Relaxed crystal structures

AlPO4 (I-43m), relaxed in r2SCAN:
{"group": "I-43m", "cell": {"a": 10.011}, "sites": [["Al", "8c", 0.1558, 0.1558, 0.1558], ["P", "8c", 0.8419, 0.8419, 0.8419], ["O", "8c", 0.2547, 0.2547, 0.2547], ["O", "24g", 0.1885, 0.1885, 0.9883]]}

AlPO4 (F-43m), relaxed in r2SCAN:
{"group": "F-43m", "cell": {"a": 7.491}, "sites": [["Al", "4a", 0, 0, 0], ["P", "4c", 0.25, 0.25, 0.25], ["O", "16e", 0.1329, 0.1329, 0.1329]]}

AlPO4 (Imm2), relaxed in r2SCAN:
{"group": "Imm2", "cell": {"a": 10.293, "b": 5.281, "c": 8.543}, "sites": [["Al", "4c", 0.1495, 0, 0], ["P", "4c", 0.3522, 0, 0.7163], ["O", "2a", 0, 0, 0.9204], ["O", "2b", 0, 0.5, 0.2705], ["O", "4c", 0.2794, 0, 0.869], ["O", "8e", 0.1736, 0.2636, 0.1231]]}

AlPO4 (Cc), relaxed in r2SCAN:
{"group": "Cc", "cell": {"a": 5.175, "b": 8.467, "c": 8.593, "beta": 90.38}, "sites": [["Al", "4a", 0.923, 0.8865, 0.189], ["P", "4a", 0.0564, 0.1167, 0.3301], ["O", "4a", -0.0138, 0.8457, -0.0023], ["O", "4a", 0.2261, 0.2486, 0.2706], ["O", "4a", 0.185, 0.9517, 0.3126], ["O", "4a", 0.8149, 0.089, 0.2253]]}

AlPO4 (C2/m), relaxed in r2SCAN:
{"group": "C2/m", "cell": {"a": 9.261, "b": 5.348, "c": 7.291, "beta": 102.07}, "sites": [["Al", "4i", 0.1277, 0, 0.2725], ["P", "4i", 0.7956, 0, 0.2698], ["O", "4i", 0.9368, 0, 0.1919], ["O", "4i", 0.1645, 0, 0.5163], ["O", "8j", 0.2053, 0.2678, 0.1996]]}

AlPO4 (Pm), relaxed in r2SCAN:
{"group": "Pm", "cell": {"a": 5.364, "b": 5.581, "c": 5.616, "beta": 99.24}, "sites": [["Al", "1a", 0.942, 0, 0.955], ["Al", "1b", 0.4571, 0.5, 0.5408], ["P", "1a", 0.6342, 0, 0.4074], ["P", "1b", 0.019, 0.5, 0.8365], ["O", "1a", 0.7644, 0, 0.1862], ["O", "2c", 0.4707, 0.2249, 0.3972], ["O", "1a", 0.8208, 0, 0.6441], ["O", "2c", 0.0995, 0.2759, 0.9867], ["O", "1b", 0.7294, 0.5, 0.7649], ["O", "1b", 0.1528, 0.5, 0.616]]}

AlPO4 (P42/mmc), relaxed in r2SCAN:
{"group": "P4_2/mmc", "cell": {"a": 4.997, "c": 8.423}, "sites": [["Al", "2c", 0, 0.5, 0], ["P", "2e", 0, 0, 0.25], ["O", "8o", 0, 0.253, 0.1495]]}

AlPO4 (P-6m2), relaxed in r2SCAN:
{"group": "P-6m2", "cell": {"a": 5.617, "c": 3.305}, "sites": [["P", "1a", 0, 0, 0], ["Al", "1c", "1/3", "2/3", 0], ["O", "1b", 0, 0, 0.5], ["O", "3j", 0.1631, 0.8369, 0]]}

AlPO4 (Fmmm), relaxed in r2SCAN:
{"group": "Fmmm", "cell": {"a": 13.783, "b": 12.068, "c": 5.292}, "sites": [["Al", "8g", 0.1792, 0, 0], ["P", "8h", 0, 0.1757, 0], ["O", "16o", 0.0926, 0.1135, 0], ["O", "8d", 0.25, 0, 0.25], ["O", "8c", 0, 0.25, 0.25]]}

AlPO4 (F222), relaxed in r2SCAN:
{"group": "F222", "cell": {"a": 13.213, "b": 11.731, "c": 4.721}, "sites": [["Al", "8e", 0.1797, 0, 0], ["P", "8f", 0, 0.1713, 0], ["O", "16k", 0.0876, 0.1065, 0.8831], ["O", "8i", 0.25, 0.0641, 0.25], ["O", "8j", 0.0408, 0.25, 0.25]]}

AlPO4 (I-4), relaxed in SCAN:
{"group": "I-4", "cell": {"a": 4.975, "c": 7.372}, "sites": [["Al", "2a", 0, 0, 0], ["P", "2c", 0, 0.5, 0.25], ["O", "8g", 0.1025, 0.2698, 0.1324]]}

AlPO4 (P-6m2), relaxed in SCAN:
{"group": "P-6m2", "cell": {"a": 5.609, "c": 3.297}, "sites": [["P", "1a", 0, 0, 0], ["Al", "1c", "1/3", "2/3", 0], ["O", "1b", 0, 0, 0.5], ["O", "3j", 0.163, 0.837, 0]]}
